Relaxed structures: R-3m B6As(0001) on I41/amd CaCrO4(110)

1 cell of B6As(0001) on 1 of CaCrO4(110), with [1-210] along [1-1-1]; the film is strained by +2.1% and −3.9% in the plane and +0.4% along its normal. The learned potential PET-MAD placed the film on the substrate, for up to three pairs of terminations. DFT then relaxed up to 6 Å on each side of the interface, with the rest of the substrate held and the rest of the film rigid, and the same atoms of each slab alone.

The interface (10 As, 60 B, 8 Ca, 8 Cr and 32 O atoms), relaxed in r2SCAN+rVV10:
118
Lattice="5.9858 0 0 -2.7164 5.3339 0 0 0 53.76" pbc="T T F"
O 4.767 1.315 7.13
O -1.49 4.009 7.121
Cr 4.626 2.664 8.022
Ca 0.272 5.333 8.198
O 3.267 2.35 8.934
O -0.013 2.98 8.948
O 1.309 0.356 9.717
O 1.951 4.981 9.726
Cr 5.985 0 10.636
Ca 1.634 2.667 10.597
O 3.524 4.003 11.549
O -0.249 1.328 11.553
O 2.731 1.326 12.239
O 0.539 4.006 12.242
Cr 2.993 0 13.162
Ca -1.358 2.667 13.162
O 4.31 0.377 14.088
O -1.04 4.957 14.088
O 0.318 2.29 14.788
O 2.952 3.044 14.788
Ca 0 0 15.714
Cr 1.635 2.667 15.714
O 1.897 1.322 16.64
O 1.373 4.011 16.64
O 4.889 1.322 17.34
O -1.62 4.011 17.34
Ca 2.993 0 18.266
Cr -1.358 2.667 18.266
O 3.311 2.29 19.192
O -0.041 3.044 19.192
O 1.317 0.377 19.892
O 1.952 4.957 19.892
Cr 0 0 20.817
Ca 1.635 2.667 20.817
O -0.266 1.329 21.742
O 3.528 4.004 21.745
O 0.529 4.004 22.435
O 2.707 1.349 22.466
Ca 4.62 2.663 23.368
Cr 0.258 5.331 23.352
O 4.277 0.379 24.283
O -1.04 4.936 24.278
O 0.352 2.222 25.006
O 3.022 3.098 25.152
Ca 5.947 0.008 25.784
Cr 1.655 2.604 25.928
O 2.044 1.16 26.835
O 1.221 3.952 26.965
B 2.152 0.443 28.045
B 0.356 4.237 28.058
B -1.387 4.267 28.17
As 5.169 1.244 28.351
B 0.747 0.245 29.114
B 3.578 0.259 29.103
B -0.59 3.105 29.106
B 2.18 1.036 29.754
B -1.947 3.962 29.766
B 0.792 3.958 29.762
As 2.383 2.956 30.234
B -0.592 3.647 30.842
B -1.486 5.311 30.834
B 0.381 5.308 30.822
B 0.147 0.635 31.997
B 4.266 0.677 31.986
B -0.698 2.301 31.992
As 2.292 3.002 32.618
B 0.649 1.949 33.066
B 3.918 2.028 33.076
B 2.44 4.947 33.066
B 0.563 0.368 33.732
B 3.834 0.445 33.737
B -0.674 2.784 33.736
As -0.523 4.726 34.199
B 5.184 0.099 34.816
B 0.211 1.729 34.818
B 4.334 1.758 34.812
B 1.369 2.446 35.962
B 3.236 2.416 35.967
B 2.381 4.075 35.962
As -0.612 4.781 36.581
B 2.256 1.391 37.04
B 3.734 3.727 37.04
B 1.017 3.806 37.05
B 3.648 2.146 37.707
B 0.934 2.223 37.712
B 2.411 4.562 37.711
As 5.279 1.17 38.173
B 2.283 1.877 38.791
B 1.433 3.536 38.787
B 3.296 3.507 38.792
B 2.197 0.52 39.936
B -1.531 4.224 39.937
B 0.335 4.194 39.942
As 5.189 1.225 40.555
B 3.55 0.171 41.015
B 0.833 0.25 41.025
B -0.645 3.169 41.015
B 2.227 1.006 41.686
B 0.747 3.924 41.681
B -1.967 4.001 41.687
As 2.38 2.946 42.1
B -0.619 3.646 42.762
B -1.468 5.315 42.756
B 0.404 5.285 42.763
B 0.166 0.638 43.925
B 4.269 0.653 43.925
B -0.714 2.301 43.922
As 2.286 3.007 44.477
B 0.678 1.991 44.979
B 3.869 2.03 44.995
B 2.465 4.899 44.985
B 0.69 0.319 45.631
B 3.749 0.368 45.647
B -0.689 2.897 45.643
B 5.217 0.272 46.526
B 0.068 1.641 46.525
As -0.509 4.715 46.516
B 4.445 1.684 46.557

The strained slab of R-3m B6As(0001) alone (10 As and 60 B atoms), relaxed in r2SCAN+rVV10:
70
Lattice="5.9858 0 0 -2.7164 5.3339 0 0 0 32" pbc="T T F"
B 2.146 0.331 6.827
B -1.393 4.316 6.832
B 0.191 4.275 6.821
As 5.141 1.239 6.891
B 3.6 0.244 7.734
B 0.689 0.294 7.73
B -0.652 3.062 7.734
B 2.172 1.051 8.386
B 0.774 3.919 8.387
B 3.963 3.961 8.388
As 2.356 2.944 8.895
B -1.506 5.307 9.441
B -0.631 3.654 9.451
B 0.365 5.292 9.451
B 0.125 0.633 10.617
B 4.243 0.669 10.61
B -0.726 2.297 10.61
As 2.269 2.999 11.257
B 0.627 1.946 11.69
B 3.896 2.025 11.699
B 2.418 4.944 11.689
B 0.541 0.365 12.356
B 3.812 0.443 12.361
B -0.696 2.781 12.36
As -0.545 4.724 12.822
B 5.162 0.097 13.44
B 0.189 1.726 13.441
B 4.311 1.756 13.436
B 1.347 2.443 14.586
B 3.214 2.413 14.591
B 2.359 4.073 14.586
As -0.634 4.778 15.204
B 2.234 1.389 15.664
B 3.712 3.724 15.664
B 0.995 3.803 15.674
B 3.626 2.143 16.331
B 0.912 2.221 16.336
B 2.389 4.559 16.335
As 5.257 1.168 16.797
B 2.261 1.875 17.415
B 1.411 3.534 17.41
B 3.274 3.504 17.416
B 2.175 0.517 18.56
B -1.554 4.221 18.561
B 0.313 4.191 18.566
As 5.167 1.222 19.179
B 0.81 0.247 19.648
B 3.527 0.168 19.639
B -0.667 3.167 19.638
B 2.204 1.003 20.309
B 0.725 3.921 20.305
B -1.989 3.999 20.31
As 2.358 2.943 20.724
B -0.641 3.643 21.386
B -1.491 5.312 21.38
B 0.381 5.283 21.387
B 0.144 0.635 22.548
B 4.247 0.651 22.549
B -0.736 2.298 22.545
As 2.264 3.004 23.101
B 0.656 1.988 23.603
B 3.847 2.027 23.618
B 2.443 4.896 23.608
B 0.668 0.316 24.255
B 3.727 0.365 24.271
B -0.712 2.894 24.267
B 5.195 0.27 25.149
B 0.046 1.638 25.148
As -0.531 4.712 25.14
B 4.423 1.681 25.18
